Relaxed point defects in Ru2Mg7O9 (P-31m)

Each is one defect in a periodic cell, named by the atoms that it adds and removes. Nearby atoms may have rearranged, and its site needn't be the most stable one. Unless it was free, the lattice is the bulk crystal's, which may come from another functional.

One Mg vacancy (Mg20O27Ru6, charge -2), loosely relaxed in r2SCAN:
53
Lattice="5.2105 0 -7.2986 -2.6052 4.5124 -7.2986 2.6052 4.5124 7.2986" pbc="T T T"
O 2.608 4.512 -10.95
Mg 4.339 1.51 -9.737
O 3.444 3.047 -8.56
O 0.91 4.511 -8.604
O 3.446 5.979 -8.56
Ru 0.003 3.023 -7.27
Ru 5.205 3.01 -7.297
Ru 0.004 6 -7.27
Ru 5.204 6.014 -7.297
Mg 2.527 4.51 -7.237
O 1.794 2.93 -6.091
O -1.036 4.511 -6.117
O 1.796 6.089 -6.089
O 4.35 1.494 -5.999
O 4.294 4.511 -6.013
O 4.348 7.527 -6.001
Mg -1.662 3.035 -4.858
Mg -1.662 5.988 -4.857
Mg 0.865 1.578 -4.848
Mg 3.43 3.037 -4.841
Mg 6.07 4.511 -4.843
Mg 3.431 5.986 -4.84
Mg 0.865 7.444 -4.848
O 5.214 3.003 -3.654
O 5.215 6.021 -3.653
O 2.61 1.504 -3.644
O -0.053 2.913 -3.575
O 2.73 4.512 -3.576
O -0.053 6.11 -3.574
O 2.61 7.519 -3.644
Mg 1.715 3.045 -2.512
Mg -0.809 4.511 -2.503
Mg 1.715 5.978 -2.511
Mg 1.742 0 -2.438
Mg 4.345 1.52 -2.442
Mg 6.944 3.003 -2.44
Mg 4.372 4.512 -2.426
Mg 4.345 7.504 -2.444
O 6.16 4.512 -1.356
O 0.859 1.48 -1.274
O 3.461 3.032 -1.28
O 0.916 4.511 -1.285
O 3.464 5.994 -1.278
O 0.858 7.547 -1.276
Ru 5.224 3.025 -0.005
Mg 2.624 4.511 -0.001
Mg 7.775 4.511 -0.018
Ru 5.223 5.996 -0.004
O 1.75 3.036 1.277
O 4.287 4.511 1.31
O 1.752 5.984 1.278
Mg 6.061 4.511 2.436
O 2.62 4.511 3.638

One Ru vacancy (Mg21O27Ru5, charge -2), loosely relaxed in r2SCAN:
53
Lattice="5.2105 0 -7.2986 -2.6052 4.5124 -7.2986 2.6052 4.5124 7.2986" pbc="T T T"
Mg 3.472 3.003 -12.15
O 2.612 4.514 -10.951
Mg 4.354 1.559 -9.678
Mg 1.747 3.008 -9.739
O 3.401 3.058 -8.631
O 0.905 4.53 -8.585
O 3.462 6.001 -8.578
Ru 2.669 1.533 -7.3
Ru 0.003 3.013 -7.299
Mg 2.686 4.468 -7.302
O 4.352 1.409 -5.972
O 1.75 3.029 -6.024
O -0.899 4.509 -6.017
O 4.256 4.558 -5.968
O 1.738 5.996 -6.022
O 4.366 7.529 -6.022
Mg 3.475 0.004 -4.869
Mg 3.525 2.984 -4.925
Mg 0.87 4.519 -4.854
Mg 6.04 4.482 -4.927
Mg 3.48 6.018 -4.864
Mg 0.877 1.504 -4.849
O 2.609 1.509 -3.652
O 0.006 3.011 -3.668
O 2.61 4.511 -3.653
O 0 6.013 -3.652
O 5.22 6.013 -3.652
O 2.608 7.524 -3.653
O 5.213 3.011 -3.638
Mg 4.342 1.506 -2.456
Mg -0.86 7.516 -2.454
Mg 1.743 0.005 -2.435
Mg 1.695 2.986 -2.382
Mg -0.819 4.482 -2.376
Mg 4.348 4.521 -2.449
Mg 1.74 6.019 -2.439
O 0.868 1.412 -1.332
O 3.467 3.032 -1.283
O 6.118 4.509 -1.287
O 0.965 4.558 -1.336
O 3.483 5.999 -1.281
O 0.85 7.533 -1.285
Mg 0.005 0.09 -0.004
Ru 2.552 1.534 -0.003
Ru 5.216 3.014 -0.007
Mg 2.532 4.468 0
Ru 0.005 5.947 -0.002
O 1.816 3.056 1.326
O 4.314 4.528 1.28
O 1.758 6 1.276
Mg 0.865 1.558 2.376
Mg 3.47 3.008 2.433
O 2.606 4.515 3.647

One interstitial O atom (Mg21O28Ru6, charge -2), loosely relaxed in r2SCAN:
55
Lattice="5.2105 0 -7.2986 -2.6052 4.5124 -7.2986 2.6052 4.5124 7.2986" pbc="T T T"
O 2.6 4.511 -12.936
O 2.617 4.514 -10.582
Mg 4.329 1.528 -9.752
Mg 4.33 7.498 -9.754
Mg 1.738 3.006 -9.688
Mg -0.837 4.512 -9.75
Mg 4.354 4.513 -9.68
Mg 1.738 6.02 -9.687
O 3.469 3.015 -8.526
O 0.889 4.512 -8.528
O 3.471 6.014 -8.526
Mg 2.606 4.513 -7.243
O 4.098 1.932 -6.101
O -0.382 4.514 -6.093
O 4.097 7.091 -6.104
O 1.747 3.026 -5.996
O 4.302 4.512 -5.986
O 1.75 5.994 -5.992
Mg 0.87 1.513 -4.867
Mg 6.063 4.511 -4.871
Mg -1.748 5.992 -4.905
Mg 0.871 7.509 -4.869
Mg 3.443 3.064 -4.768
Mg 0.933 4.512 -4.767
Mg 3.442 5.961 -4.769
O 2.599 1.497 -3.642
O 0.001 2.998 -3.639
O 5.22 3.01 -3.639
O 2.604 4.512 -3.646
O 0.002 6.027 -3.639
O 5.219 6.016 -3.64
O 2.601 7.528 -3.642
Mg 1.724 2.981 -2.429
Mg 4.376 4.513 -2.426
Mg 1.724 6.045 -2.428
O 3.42 3.101 -1.369
O 0.985 4.512 -1.367
O 3.421 5.926 -1.368
O 0.85 1.47 -1.313
O 6.13 4.512 -1.323
O 0.848 7.557 -1.317
Ru 2.645 1.546 -0.01
Ru 5.156 2.991 -0.012
Ru 0.015 3.062 -0.013
Mg 2.605 4.512 -0.036
Ru 0.014 5.962 -0.014
Ru 5.157 6.032 -0.011
Ru 2.643 7.481 -0.007
O 1.761 3.052 1.295
O 4.271 4.512 1.294
O 1.762 5.969 1.296
Mg 6.09 4.512 2.379
Mg 0.857 7.542 2.393
O 2.606 4.513 3.645
Mg 2.603 4.511 7.144

One interstitial O atom (Mg21O28Ru6, charge -1, atomic moments summing to 1 μB), loosely relaxed in r2SCAN:
55
Lattice="5.2105 0 -7.2986 -2.6052 4.5124 -7.2986 2.6052 4.5124 7.2986" pbc="T T T"
O 2.671 4.543 -12.941
Mg 0.923 4.508 -12.202
O 2.603 4.51 -10.584
Mg 4.328 1.53 -9.76
Mg -0.829 4.513 -9.768
Mg 4.331 7.501 -9.753
Mg 4.351 4.512 -9.682
O 3.459 3.011 -8.526
O 0.898 4.507 -8.529
O 3.469 6.021 -8.524
Ru 5.205 3.044 -7.305
Mg 2.619 4.521 -7.266
Ru 0.059 6.039 -7.318
O -0.364 4.485 -6.176
O 4.06 1.888 -6.122
O 4.093 7.141 -6.084
O 1.749 3.031 -5.991
O 4.298 4.511 -5.994
O 1.75 5.99 -5.993
Mg 6.077 1.517 -4.851
Mg 6.069 4.516 -4.872
Mg 0.878 7.52 -4.86
Mg 6.057 7.531 -4.87
Mg 0.874 1.505 -4.85
Mg 3.443 3.058 -4.76
Mg 0.916 4.512 -4.764
Mg 3.439 5.96 -4.758
O 2.601 1.501 -3.641
O -0.004 3.003 -3.643
O 5.216 3.012 -3.643
O 2.593 4.507 -3.644
O -0.003 6.023 -3.643
O 5.215 6.01 -3.643
O 2.598 7.522 -3.641
Mg 4.335 1.516 -2.393
Mg 1.716 2.988 -2.433
Mg 4.37 4.505 -2.442
Mg 1.711 6.032 -2.438
Mg 4.332 7.503 -2.4
O 3.407 3.115 -1.359
O 3.399 5.892 -1.372
O 0.862 1.464 -1.31
O 0.971 4.51 -1.338
O 6.121 4.525 -1.314
O 0.876 7.562 -1.306
Ru 5.148 2.994 0
Mg 2.594 4.505 -0.026
Ru 0.006 5.98 0.001
Ru 5.126 6.049 -0.008
Ru 2.685 7.478 -0.021
O 1.765 3.04 1.284
O 4.281 4.52 1.286
O 1.773 5.985 1.284
O 2.603 4.511 3.65
Mg 2.605 4.511 7.137

One interstitial Mg atom (Mg22O27Ru6, charge +2), loosely relaxed in r2SCAN:
55
Lattice="5.2105 0 -7.2986 -2.6052 4.5124 -7.2986 2.6052 4.5124 7.2986" pbc="T T T"
O 2.591 4.467 -10.913
Mg 1.808 5.977 -9.838
O 3.464 5.987 -8.575
O 3.576 2.995 -8.503
O 1.133 4.408 -8.535
Ru 2.603 1.504 -7.27
Ru -0.006 3.182 -7.315
Ru 2.45 7.42 -7.313
Mg 2.704 4.511 -7.245
Mg 5.163 8.94 -7.25
O 4.39 1.47 -6.044
O 1.738 3.064 -6.045
O 4.38 4.451 -6.034
Mg -0.008 6.013 -6.013
O 4.256 7.502 -6.044
O -1.004 4.443 -5.847
O 1.848 5.945 -5.834
Mg 0.865 1.531 -4.88
Mg 3.498 2.991 -4.881
Mg 6.048 4.547 -4.805
Mg 3.513 6.017 -4.805
Mg 6.061 7.478 -4.807
Mg 5.879 1.489 -4.697
Mg 0.978 4.346 -4.696
O 2.604 1.501 -3.763
O -0.005 6.013 -3.738
O 0.016 2.978 -3.601
O 5.175 3.003 -3.598
O 2.645 4.517 -3.611
O 5.208 6.015 -3.612
O 2.621 7.548 -3.599
Mg 1.727 3.079 -2.533
Mg 6.914 3.002 -2.412
Mg -0.846 4.484 -2.41
Mg 4.353 4.55 -2.428
Mg 1.748 6.044 -2.411
Mg 6.907 6.003 -2.428
Mg 4.371 7.488 -2.432
O 0.905 4.519 -1.282
O 0.846 7.541 -1.279
O 0.665 1.334 -1.244
O 3.417 3.295 -1.226
O 6.023 4.427 -1.207
O 3.434 6.116 -1.206
Ru 2.624 1.503 -0.896
Ru 0.161 2.931 -0.007
Ru 0 6.014 -0.015
Mg 2.549 4.6 0.058
O 4.279 4.483 1.255
O 1.764 6.089 1.261
O 1.739 3.146 1.465
Mg 6.05 4.492 2.412
Mg 3.56 3.183 2.605
O 2.576 4.543 3.687
Mg 4.28 4.468 4.766

One interstitial Mg atom (Mg22O27Ru6, charge +1, atomic moments summing to 1 μB), loosely relaxed in r2SCAN:
55
Lattice="5.2105 0 -7.2986 -2.6052 4.5124 -7.2986 2.6052 4.5124 7.2986" pbc="T T T"
O 2.617 4.442 -10.933
Mg 1.872 5.919 -9.938
Mg 4.334 7.508 -9.697
O 0.972 4.351 -8.601
O 3.464 5.976 -8.571
O 3.524 3 -8.527
Ru 2.598 1.499 -7.271
Ru -0.027 3.099 -7.267
Mg 2.612 4.496 -7.274
Ru 5.187 6.006 -7.295
Mg 5.215 8.973 -7.265
Mg -0.035 5.991 -6.218
O 4.38 1.45 -6.025
O 1.738 3.048 -6.015
O 4.326 4.467 -6.015
O 4.298 7.509 -6.017
O -0.997 4.462 -5.841
O 1.808 5.952 -5.831
Mg 0.868 1.505 -4.856
Mg 3.476 2.979 -4.882
Mg 3.434 8.981 -4.903
Mg 6.041 4.527 -4.794
Mg 3.498 6.008 -4.816
Mg 6.055 7.474 -4.812
Mg 5.939 1.5 -4.73
Mg 0.934 4.383 -4.71
O 2.609 1.462 -3.794
O -0.01 6.001 -3.664
O -0.003 2.978 -3.61
O 5.182 3 -3.601
O 2.626 4.505 -3.61
O 5.212 6.003 -3.604
O 2.616 7.512 -3.616
Mg 1.66 3.096 -2.539
Mg 1.742 8.977 -2.474
Mg -0.848 4.479 -2.404
Mg 4.369 4.576 -2.445
Mg 1.748 6.038 -2.393
Mg 6.951 5.995 -2.397
Mg 4.363 7.474 -2.434
O 0.805 1.373 -1.281
O 0.878 4.522 -1.277
O 0.842 7.529 -1.262
O 6.07 4.44 -1.205
O 3.442 6.131 -1.211
O 3.477 3.548 -1.106
Ru 2.877 1.737 -1.019
Ru 0.091 2.941 0.015
Ru 5.071 2.92 -0.016
Mg 2.49 4.645 0.112
O 4.281 4.466 1.272
O 1.722 6.029 1.346
O 1.718 3.089 1.492
Mg 3.531 3.119 2.606
O 2.594 4.52 3.708

One interstitial Ru atom (Mg21O27Ru7, charge +2), loosely relaxed in r2SCAN:
55
Lattice="5.2105 0 -7.2986 -2.6052 4.5124 -7.2986 2.6052 4.5124 7.2986" pbc="T T T"
Mg 0.859 4.507 -12.138
O 2.642 4.511 -11.075
Mg 4.302 4.511 -9.807
O 1.778 4.521 -8.819
O 3.627 2.92 -8.54
O 3.648 6.109 -8.544
Mg 3.077 4.528 -7.35
Ru 0.679 4.57 -7.321
O -1.158 4.494 -6.088
O 4.294 1.522 -6.043
O 1.799 3.045 -5.965
O 4.297 7.492 -6.045
O 4.441 4.494 -5.948
O 1.896 5.942 -5.949
Mg 0.885 1.498 -4.814
Mg 6.053 1.506 -4.84
Mg 3.484 2.999 -4.818
Mg 3.509 6.011 -4.802
Mg 0.906 7.502 -4.826
Mg 6.048 7.506 -4.833
Mg 0.939 4.509 -4.729
Mg 6.075 4.499 -4.736
O -0.001 3.019 -3.669
O 0.009 6 -3.674
O 2.601 1.498 -3.611
O 5.199 3.013 -3.619
O 2.629 4.506 -3.595
O 5.192 6.003 -3.607
O 2.608 7.525 -3.605
Mg 4.367 1.59 -2.511
Mg 1.704 3.02 -2.487
Mg 1.708 6.006 -2.469
Mg 6.91 5.999 -2.488
Mg 4.358 7.436 -2.488
Mg 4.317 4.51 -2.398
O 0.704 1.476 -1.336
O 0.88 4.503 -1.266
O 6.035 4.502 -1.278
O 0.745 7.534 -1.303
O 3.407 3.048 -1.234
O 3.369 6.001 -1.215
Ru 2.208 1.775 -0.075
Ru 0.024 3.003 0.014
Ru 5.152 2.974 0
Mg 7.617 4.507 0.002
Ru 0.05 6.01 0.021
Ru 5.148 6.037 -0.003
Ru 2.254 7.319 -0.011
Mg 2.593 4.526 0.079
O 4.292 4.505 1.282
O 1.743 3.133 1.423
O 1.731 5.873 1.434
O 2.613 4.503 3.698
Mg 1.717 3.02 4.812
Mg 4.312 4.507 4.813

O in place of one Mg atom (Mg20O28Ru6, charge -2), loosely relaxed in r2SCAN:
54
Lattice="5.2105 0 -7.2986 -2.6052 4.5124 -7.2986 2.6052 4.5124 7.2986" pbc="T T T"
O 2.875 4.575 -13.208
O 2.569 4.51 -10.733
Mg 4.325 4.509 -9.755
Mg -0.884 4.512 -9.702
Mg 4.356 1.472 -9.645
Mg 4.363 7.564 -9.624
O 3.446 3.035 -8.568
O 0.914 4.508 -8.587
O 3.452 5.992 -8.566
Ru 5.194 3.019 -7.311
Mg 2.614 4.517 -7.291
Ru 5.204 5.997 -7.309
O -0.339 4.485 -6.29
O 4.059 1.829 -6.131
O 4.095 7.194 -6.086
O 1.751 3.038 -6.002
O 4.29 4.51 -6.006
O 1.752 5.981 -6.003
Mg 3.669 9.023 -5.14
Mg 6.023 7.535 -4.957
Mg 0.881 1.5 -4.855
Mg 6.056 1.537 -4.904
Mg 6.071 4.52 -4.872
Mg 0.889 7.526 -4.86
Mg 3.434 3.045 -4.804
Mg 0.892 4.51 -4.813
Mg 3.433 5.972 -4.797
O 2.591 1.512 -3.674
O -0.031 3.014 -3.692
O 5.208 3.008 -3.681
O 2.58 4.506 -3.685
O -0.027 6.011 -3.687
O 5.212 6.018 -3.683
O 2.589 7.511 -3.672
Mg 4.314 1.513 -2.471
Mg 1.712 3.007 -2.489
Mg 4.339 4.506 -2.501
Mg 1.709 6.009 -2.494
Mg 4.315 7.504 -2.48
O 0.934 1.589 -1.351
O 3.403 3.114 -1.391
O 0.94 4.507 -1.357
O 3.395 5.889 -1.407
O 5.941 4.524 -1.348
O 0.95 7.429 -1.348
Ru 2.663 1.519 -0.069
Mg 2.588 4.506 -0.06
Ru 2.68 7.49 -0.078
Ru 5.142 2.987 -0.033
Ru 5.128 6.049 -0.046
O 4.273 4.519 1.245
O 1.78 5.985 1.25
O 1.774 3.043 1.256
O 2.592 4.51 3.663

O in place of one Mg atom (Mg20O28Ru6, charge -4), loosely relaxed in r2SCAN:
54
Lattice="5.2105 0 -7.2986 -2.6052 4.5124 -7.2986 2.6052 4.5124 7.2986" pbc="T T T"
O 2.563 4.527 -10.951
O 0.845 4.522 -8.618
O 3.411 6.1 -8.566
O 3.368 3.252 -8.509
Ru 5.167 3.015 -7.288
Ru 5.171 6.059 -7.287
Mg 2.323 4.473 -7.068
O 1.751 2.518 -6.313
O 1.724 6.419 -6.286
O -1.089 4.495 -6.119
O 4.331 1.466 -6.023
O 4.449 4.534 -6.024
O 4.301 7.554 -6.008
O 1.944 4.474 -5.205
Mg 0.837 1.556 -4.859
Mg -1.697 3.037 -4.87
Mg 3.268 3.119 -4.857
Mg -1.714 5.972 -4.885
Mg 6.068 4.507 -4.834
Mg 3.255 5.834 -4.799
Mg 0.821 7.404 -4.831
O 5.207 2.99 -3.665
O 2.577 1.514 -3.642
O -0.097 2.918 -3.552
O 5.227 6.041 -3.644
O -0.083 6.08 -3.569
O 2.585 7.492 -3.628
O 2.852 4.518 -3.131
Mg 1.694 3.08 -2.497
Mg -0.857 4.533 -2.472
Mg 1.724 5.968 -2.456
Mg -0.843 7.483 -2.486
Mg -0.869 1.535 -2.435
Mg 4.318 1.533 -2.443
Mg 4.52 4.506 -2.359
Mg 4.327 7.515 -2.438
O 6.34 4.453 -1.46
O 0.825 1.466 -1.312
O 0.843 7.569 -1.316
O 3.452 2.985 -1.209
O 0.868 4.533 -1.235
O 3.47 6.049 -1.235
Ru 5.317 5.872 -0.23
Ru 5.223 3.19 -0.078
Ru 2.568 1.518 -0.005
Mg 2.639 4.515 0.015
Ru 2.591 7.483 -0.008
O 1.701 3.018 1.28
O 1.724 5.966 1.277
O 4.186 4.413 1.413
Mg 6.001 4.51 2.397
O 2.602 4.503 3.612
Mg 4.314 4.513 4.839
Mg 2.59 4.504 7.255

O in place of one Mg atom (Mg20O28Ru6, charge -1, atomic moments summing to 1 μB), loosely relaxed in r2SCAN:
54
Lattice="5.2105 0 -7.2986 -2.6052 4.5124 -7.2986 2.6052 4.5124 7.2986" pbc="T T T"
O 2.891 4.627 -13.305
Mg 1.051 4.519 -12.396
O 2.583 4.507 -10.803
Mg 4.325 4.502 -9.75
Mg -0.874 4.51 -9.695
Mg 4.358 1.477 -9.645
Mg 4.37 7.56 -9.615
O 3.429 3.023 -8.566
O 0.931 4.51 -8.58
O 3.433 5.996 -8.564
Ru 5.189 2.998 -7.306
Mg 2.624 4.508 -7.296
Ru 5.19 6.021 -7.307
O -0.324 4.468 -6.251
O 4.017 1.781 -6.15
O 4.057 7.254 -6.109
O 1.749 3.03 -6.016
O 4.28 4.511 -6.018
O 1.745 5.983 -6.013
Mg 6.067 4.528 -4.876
Mg 0.874 1.498 -4.839
Mg 3.438 3.04 -4.816
Mg 0.915 4.505 -4.793
Mg 3.441 5.98 -4.813
Mg 0.885 7.534 -4.837
O 2.597 1.507 -3.674
O -0.019 3.016 -3.676
O 5.205 3.009 -3.684
O 2.589 4.505 -3.686
O -0.017 6.008 -3.672
O 5.208 6.016 -3.688
O 2.594 7.513 -3.674
Mg 4.323 1.499 -2.493
Mg 1.713 3.012 -2.483
Mg 4.326 4.504 -2.516
Mg 1.712 6.002 -2.49
Mg 4.326 7.512 -2.503
O 3.407 3.094 -1.382
O 3.401 5.9 -1.41
O 0.968 1.586 -1.317
O 0.925 4.509 -1.333
O 5.898 4.509 -1.28
O 0.979 7.43 -1.319
Ru 2.69 1.528 -0.061
Mg 2.563 4.507 -0.062
Ru 2.713 7.466 -0.08
Ru 5.099 2.962 -0.032
Ru 5.08 6.051 -0.045
O 1.781 3.039 1.249
O 4.263 4.511 1.233
O 1.783 5.992 1.238
Mg 0.835 7.569 2.311
Mg 0.879 1.547 2.405
O 2.589 4.512 3.685

O in place of one Mg atom (Mg20O28Ru6, charge -3, atomic moments summing to 1 μB), loosely relaxed in r2SCAN:
54
Lattice="5.2105 0 -7.2986 -2.6052 4.5124 -7.2986 2.6052 4.5124 7.2986" pbc="T T T"
O 2.813 4.57 -13.192
O 2.58 4.511 -10.706
Mg 4.356 1.477 -9.651
Mg -0.886 4.512 -9.69
Mg 4.327 4.508 -9.747
Mg 4.361 7.558 -9.633
O 3.445 3.036 -8.571
O 0.912 4.508 -8.585
O 3.451 5.993 -8.566
Ru 5.195 3.024 -7.324
Mg 2.605 4.513 -7.278
O -0.307 4.479 -6.239
O 4.046 1.868 -6.116
O 4.092 7.167 -6.079
O 1.756 3.04 -5.987
O 4.282 4.512 -5.993
O 1.758 5.979 -5.99
Mg 6.03 7.551 -4.999
Mg 0.883 1.506 -4.865
Mg 6.066 4.52 -4.882
Mg 0.89 7.522 -4.871
Mg 3.43 3.051 -4.792
Mg 0.906 4.509 -4.796
Mg 3.431 5.969 -4.791
O 2.586 1.514 -3.664
O -0.022 3.008 -3.682
O 5.212 3.007 -3.682
O 2.586 4.507 -3.676
O -0.022 6.016 -3.682
O 5.215 6.018 -3.685
O 2.584 7.51 -3.668
Mg 4.317 1.509 -2.463
Mg 1.713 3.001 -2.474
Mg 4.351 4.506 -2.493
Mg 1.71 6.016 -2.483
Mg 4.318 7.508 -2.473
O 0.918 1.578 -1.357
O 3.411 3.114 -1.402
O 0.945 4.509 -1.374
O 5.97 4.519 -1.372
O 3.401 5.889 -1.423
O 0.929 7.439 -1.359
Ru 2.658 1.519 -0.068
Mg 2.591 4.506 -0.068
Ru 5.132 6.043 -0.058
Ru 2.672 7.481 -0.081
Ru 5.152 2.992 -0.044
Ru -0.006 5.993 -0.023
O 4.267 4.518 1.25
O 1.773 3.053 1.261
O 1.778 5.973 1.254
Mg 6.255 4.519 2.121
Mg 0.846 1.521 2.358
O 2.597 4.51 3.653

O in place of one Ru atom (Mg21O28Ru5, charge -2), loosely relaxed in r2SCAN:
54
Lattice="5.2105 0 -7.2986 -2.6052 4.5124 -7.2986 2.6052 4.5124 7.2986" pbc="T T T"
O 2.617 4.507 -10.958
Mg -0.828 4.513 -9.757
Mg 1.76 6.007 -9.764
O 3.358 2.889 -8.89
O 0.941 4.517 -8.599
O 3.474 5.975 -8.576
Ru 2.858 1.615 -7.323
Mg -2.506 4.481 -7.348
Mg 2.668 4.53 -7.263
O 3.925 3.141 -6.75
O 4.39 1.073 -6.021
O 1.632 3.024 -5.955
O -0.861 4.489 -6.034
O 1.761 6.014 -6.028
O 4.363 7.493 -6.033
O 4.418 4.866 -5.858
Mg 0.893 1.511 -4.861
Mg 3.505 3.033 -4.88
Mg 0.879 7.51 -4.873
Mg 0.853 4.518 -4.838
Mg 3.46 6.079 -4.808
Mg 3.471 8.962 -4.835
O 2.636 1.507 -3.667
O 0.026 3.001 -3.651
O 5.225 2.996 -3.659
O 0.008 6 -3.667
O 5.226 5.996 -3.668
O 2.61 7.523 -3.654
O 2.626 4.525 -3.648
Mg -0.813 1.498 -2.472
Mg 4.373 4.528 -2.472
Mg 1.746 6.015 -2.451
Mg -0.845 7.468 -2.477
Mg 4.316 7.507 -2.497
Mg 1.699 2.981 -2.362
Mg -0.806 4.432 -2.345
O 0.897 1.382 -1.361
O 0.887 7.538 -1.38
O 3.486 3.035 -1.296
O 6.135 4.532 -1.266
O 0.994 4.577 -1.336
O 3.576 5.989 -1.243
Ru 2.58 1.526 -0.018
Ru 5.238 3.04 -0.019
Mg 2.547 4.473 -0.004
Ru 0.041 6.011 0.008
Ru 2.632 7.509 -0.019
O 4.371 4.572 1.25
O 1.85 3.053 1.32
O 1.79 6.002 1.278
Mg 0.853 1.538 2.319
Mg 0.872 4.491 2.384
Mg 0.876 7.506 2.451
O 2.625 4.499 3.624

O in place of one Ru atom (Mg21O28Ru5, charge -4), loosely relaxed in r2SCAN:
54
Lattice="5.2105 0 -7.2986 -2.6052 4.5124 -7.2986 2.6052 4.5124 7.2986" pbc="T T T"
Mg 3.508 6.004 -11.979
O 2.599 4.48 -10.939
Mg 4.341 7.559 -9.633
O 3.392 3.002 -8.655
O 0.902 4.454 -8.64
O 3.436 5.942 -8.56
Mg 2.626 4.441 -7.314
Ru 5.18 5.953 -7.29
Ru 2.62 7.525 -7.254
Mg 5.262 1.105 -7.136
O 3.847 1.015 -5.957
O 5.383 2.618 -5.992
O 1.703 3.021 -6.005
O -0.902 4.566 -6.015
O 4.1 4.67 -6.019
O 1.72 5.977 -6.011
O 4.285 7.37 -5.941
Mg 3.661 2.835 -5.128
Mg 0.856 4.499 -4.875
Mg 6.027 7.493 -4.938
Mg 3.441 5.964 -4.81
Mg 0.932 7.518 -4.802
Mg 3.408 8.834 -4.734
O -0.026 3.007 -3.706
O 2.572 4.51 -3.658
O 5.186 6.017 -3.653
O 2.596 1.471 -3.607
O -0.002 6.002 -3.635
O 2.571 7.47 -3.629
O 5.239 2.971 -3.474
Mg 1.74 3.022 -2.454
Mg 4.373 4.51 -2.497
Mg 1.693 6.004 -2.469
Mg 6.922 6.021 -2.5
Mg 4.305 1.518 -2.412
Mg 4.351 7.483 -2.448
Mg 1.711 9.009 -2.385
Mg -0.812 4.431 -2.331
O 0.915 1.523 -1.461
O 0.958 4.553 -1.363
O 3.378 6.051 -1.397
O 3.487 3.081 -1.327
O 6.094 4.557 -1.297
O 0.888 7.462 -1.347
Mg 2.635 4.582 -0.114
Ru 2.641 1.554 -0.046
Ru 5.12 5.987 -0.031
Ru 2.563 7.545 -0.027
O 2.319 3.2 1.135
O 4.311 4.544 1.27
O 1.741 6.007 1.26
Mg 0.818 4.242 2.031
Mg 3.489 5.987 2.44
O 2.626 4.491 3.656

O in place of one Ru atom (Mg21O28Ru5, charge -3, atomic moments summing to 1 μB), loosely relaxed in r2SCAN:
54
Lattice="5.2105 0 -7.2986 -2.6052 4.5124 -7.2986 2.6052 4.5124 7.2986" pbc="T T T"
O 2.607 4.508 -10.97
Mg -0.815 4.512 -9.772
Mg 1.772 6 -9.77
O 3.407 2.913 -8.877
O 0.944 4.523 -8.592
O 3.471 5.962 -8.576
Ru 2.908 1.577 -7.35
Ru 0.039 2.992 -7.302
Mg 2.661 4.512 -7.207
O 3.816 3.092 -6.672
O 4.451 1.022 -6.102
O -0.866 4.487 -6.039
O 1.739 6.049 -5.991
O 4.364 7.475 -6.036
O 1.526 3.16 -5.836
O 4.411 4.912 -5.843
Mg 0.902 1.548 -4.871
Mg 3.485 8.981 -4.874
Mg -1.727 2.995 -4.839
Mg 3.422 3.094 -4.844
Mg 0.802 4.578 -4.788
Mg 3.464 6.104 -4.792
O 2.642 1.516 -3.674
O 5.2 2.973 -3.708
O 0.002 6.017 -3.662
O 2.628 7.539 -3.653
O 0.013 3.006 -3.614
O 2.63 4.556 -3.618
O 5.238 6.001 -3.641
Mg 4.409 4.512 -2.466
Mg -0.828 7.439 -2.513
Mg 4.346 7.508 -2.47
Mg 1.776 6.012 -2.427
Mg 1.686 2.977 -2.349
Mg -0.807 4.428 -2.327
O 0.915 1.369 -1.362
O 6.181 4.344 -1.414
O 0.931 7.523 -1.415
O 3.486 3.026 -1.31
O 1.001 4.566 -1.326
O 3.567 5.978 -1.265
Mg 0.095 8.928 -0.105
Ru 2.581 1.531 -0.009
Ru 5.233 3.018 -0.015
Mg 2.575 4.489 -0.005
Ru 0.064 6.021 -0.005
O 1.837 3.063 1.301
O 4.362 4.553 1.265
O 1.798 6.01 1.283
Mg 0.807 1.554 2.262
Mg 3.48 3.03 2.415
Mg 0.85 4.497 2.371
O 2.642 4.514 3.595
Mg 1.786 5.992 4.852

Mg in place of one O atom (Mg22O26Ru6, charge +2), relaxed in r2SCAN:
54
Lattice="5.2105 0 -7.2986 -2.6052 4.5124 -7.2986 2.6052 4.5124 7.2986" pbc="T T T"
O 2.796 4.509 -11.138
Mg -0.829 4.51 -9.78
O 3.465 3.036 -8.613
O 3.467 5.988 -8.611
O 0.911 4.51 -8.543
Ru 2.611 1.525 -7.313
Mg 2.664 4.511 -7.314
Ru 2.611 7.499 -7.312
Ru -0.03 3.156 -7.193
Ru -0.03 5.865 -7.194
O 1.777 3.026 -6.052
O 1.779 5.993 -6.052
O 4.56 1.377 -6.027
O 4.332 4.51 -6.032
O 4.555 7.64 -6.029
Mg -1.742 4.509 -5.78
Mg 0.928 1.495 -4.875
Mg 3.477 3.009 -4.866
Mg 0.945 4.511 -4.852
Mg 6.06 4.51 -4.878
Mg 3.477 6.011 -4.866
Mg 0.928 7.525 -4.877
Mg 6.147 1.907 -4.67
O 2.663 1.492 -3.663
O 0.025 2.965 -3.657
O 0.025 6.055 -3.658
O 2.663 7.528 -3.664
O 5.156 3.077 -3.603
O 2.593 4.51 -3.649
O 5.155 5.943 -3.603
Mg -0.827 4.511 -2.48
Mg -0.87 1.512 -2.446
Mg 4.317 1.556 -2.399
Mg 1.737 2.987 -2.433
Mg 4.279 4.51 -2.43
Mg 1.736 6.034 -2.433
Mg -0.87 7.509 -2.447
Mg 4.318 7.466 -2.401
O 5.995 4.512 -1.389
O 0.861 1.453 -1.314
O 0.884 4.509 -1.303
O 0.86 7.57 -1.316
O 3.428 3.026 -1.22
O 3.428 5.997 -1.22
Mg 7.596 4.509 -0.405
Ru 0.025 2.999 -0.048
Mg 2.608 4.511 -0.005
Ru 0.027 6.022 -0.046
O 1.779 3.054 1.257
O 4.348 4.511 1.258
O 1.783 5.963 1.26
Mg 6.081 4.51 2.421
Mg 0.937 7.112 2.627
O 2.6 4.51 3.63
